Relaxed structures: R-3 CaSnO3(0001) on R-3m GeSb2Te4(0001)

4 cells of CaSnO3(0001) on 7 of GeSb2Te4(0001), with [2-1-10] along [41-50]; the film is strained by +2.4% and +2.4% in the plane and −2.0% along its normal. The learned potential PET-MAD placed the film on the substrate, for up to three pairs of terminations. DFT then relaxed up to 6 Å on each side of the interface, with the rest of the substrate held and the rest of the film rigid, and the same atoms of each slab alone.

The strained slab of R-3 CaSnO3(0001) alone (32 Ca, 96 O and 32 Sn atoms), relaxed in r2SCAN+rVV10:
160
Lattice="-2.1299 11.0674 0 -8.5197 -7.3783 0 0 0 32" pbc="T T F"
Ca -5.556 -0.765 6.872
Ca -1.297 2.925 6.872
Ca -6.62 4.769 6.872
Ca -2.361 8.458 6.873
O -6.491 -5.563 7.379
O -8.178 -3.09 7.379
O -5.193 -2.865 7.379
O -2.231 -1.873 7.379
O -7.556 -0.029 7.379
O -3.919 0.599 7.379
O -0.933 0.825 7.379
O -9.244 2.444 7.379
O -6.258 2.669 7.379
O -3.297 3.661 7.378
O -4.983 6.133 7.379
O -1.998 6.357 7.378
Sn -8.751 -1.38 8.37
Sn -4.491 2.31 8.371
Sn -9.816 4.154 8.371
Sn -5.556 7.843 8.371
Sn -6.62 -3.839 8.59
Sn -2.361 -0.15 8.59
Sn -7.686 1.694 8.59
Sn -3.426 5.384 8.59
O -7.841 -5.214 9.638
O -7.201 -2.095 9.638
O -3.581 -1.525 9.638
O -8.906 0.319 9.638
O -5.885 1.325 9.637
O -2.942 1.595 9.638
O -8.267 3.439 9.638
O -4.646 4.009 9.638
O -1.625 5.014 9.637
O -6.949 6.859 9.637
O -4.006 7.128 9.637
O -2.69 10.548 9.637
Ca -5.556 -0.765 10.579
Ca -1.296 2.924 10.579
Ca -6.621 4.769 10.579
Ca -2.361 8.458 10.579
Ca -8.75 -1.38 11.475
Ca -4.49 2.309 11.475
Ca -9.815 4.154 11.475
Ca -5.555 7.843 11.475
O -8.443 -3.498 12.366
O -5.415 -2.431 12.365
O -7.068 -0.054 12.366
O -4.183 0.191 12.366
O -1.155 1.258 12.365
O -9.508 2.035 12.366
O -6.48 3.103 12.365
O -2.808 3.635 12.366
O -8.133 5.48 12.366
O -5.248 5.724 12.366
O -2.22 6.792 12.365
O -3.873 9.169 12.366
Sn -6.62 -3.839 13.303
Sn -2.36 -0.15 13.303
Sn -7.685 1.694 13.303
Sn -3.425 5.384 13.303
Sn -5.555 -0.765 13.713
Sn -1.296 2.924 13.713
Sn -6.62 4.769 13.713
Sn -2.361 8.458 13.713
O -7.992 -4.793 14.651
O -6.761 -2.174 14.651
O -3.732 -1.104 14.651
O -9.057 0.741 14.651
O -6.172 0.984 14.651
O -2.501 1.515 14.651
O -7.826 3.36 14.651
O -4.797 4.43 14.651
O -1.912 4.673 14.651
O -7.237 6.517 14.651
O -3.566 7.049 14.651
O -2.977 10.207 14.651
Ca -8.75 -1.379 15.542
Ca -4.49 2.31 15.542
Ca -9.815 4.155 15.542
Ca -5.555 7.844 15.542
Ca -6.62 -3.84 16.459
Ca -2.36 -0.15 16.459
Ca -7.685 1.694 16.459
Ca -3.425 5.383 16.459
O -8.609 -3.046 17.35
O -4.938 -2.514 17.351
O -7.378 -0.424 17.352
O -4.35 0.643 17.35
O -0.678 1.176 17.351
O -9.674 2.488 17.35
O -6.003 3.02 17.351
O -3.118 3.265 17.352
O -8.443 5.11 17.352
O -5.415 6.177 17.35
O -1.743 6.709 17.351
O -4.183 8.799 17.352
Sn -5.555 -0.765 18.288
Sn -1.295 2.924 18.288
Sn -6.62 4.769 18.288
Sn -2.36 8.458 18.288
Sn -8.75 -1.38 18.698
Sn -4.49 2.309 18.698
Sn -9.815 4.154 18.698
Sn -5.555 7.843 18.698
O -8.302 -5.165 19.636
O -6.927 -1.719 19.636
O -4.042 -1.476 19.636
O -9.367 0.369 19.636
O -5.696 0.901 19.636
O -2.667 1.97 19.636
O -7.992 3.815 19.636
O -5.107 4.058 19.636
O -1.436 4.59 19.636
O -6.761 6.434 19.636
O -3.732 7.504 19.636
O -2.501 10.123 19.636
Ca -6.62 -3.838 20.527
Ca -2.36 -0.149 20.527
Ca -7.685 1.695 20.527
Ca -3.425 5.384 20.527
Ca -5.554 -0.766 21.433
Ca -1.294 2.923 21.433
Ca -6.619 4.768 21.433
Ca -2.359 8.457 21.433
O -6.471 -5.533 22.354
O -8.161 -3.121 22.351
O -5.226 -2.864 22.352
O -2.211 -1.844 22.354
O -7.536 0 22.354
O -3.901 0.568 22.351
O -0.966 0.826 22.352
O -9.225 2.413 22.351
O -6.291 2.67 22.352
O -3.276 3.69 22.354
O -4.966 6.102 22.351
O -2.031 6.359 22.352
Sn -8.75 -1.381 23.401
Sn -4.49 2.308 23.401
Sn -9.815 4.153 23.401
Sn -5.555 7.842 23.401
Sn -6.619 -3.839 23.625
Sn -2.36 -0.15 23.625
Sn -7.684 1.694 23.625
Sn -3.425 5.384 23.625
O -7.826 -5.186 24.61
O -7.186 -2.124 24.613
O -3.567 -1.497 24.61
O -8.891 0.348 24.61
O -5.915 1.325 24.612
O -2.926 1.566 24.613
O -8.251 3.41 24.613
O -4.632 4.037 24.61
O -1.655 5.014 24.612
O -6.98 6.858 24.612
O -3.991 7.099 24.613
O -2.72 10.547 24.612
Ca -5.556 -0.765 25.178
Ca -1.296 2.924 25.178
Ca -6.621 4.769 25.178
Ca -2.361 8.458 25.178
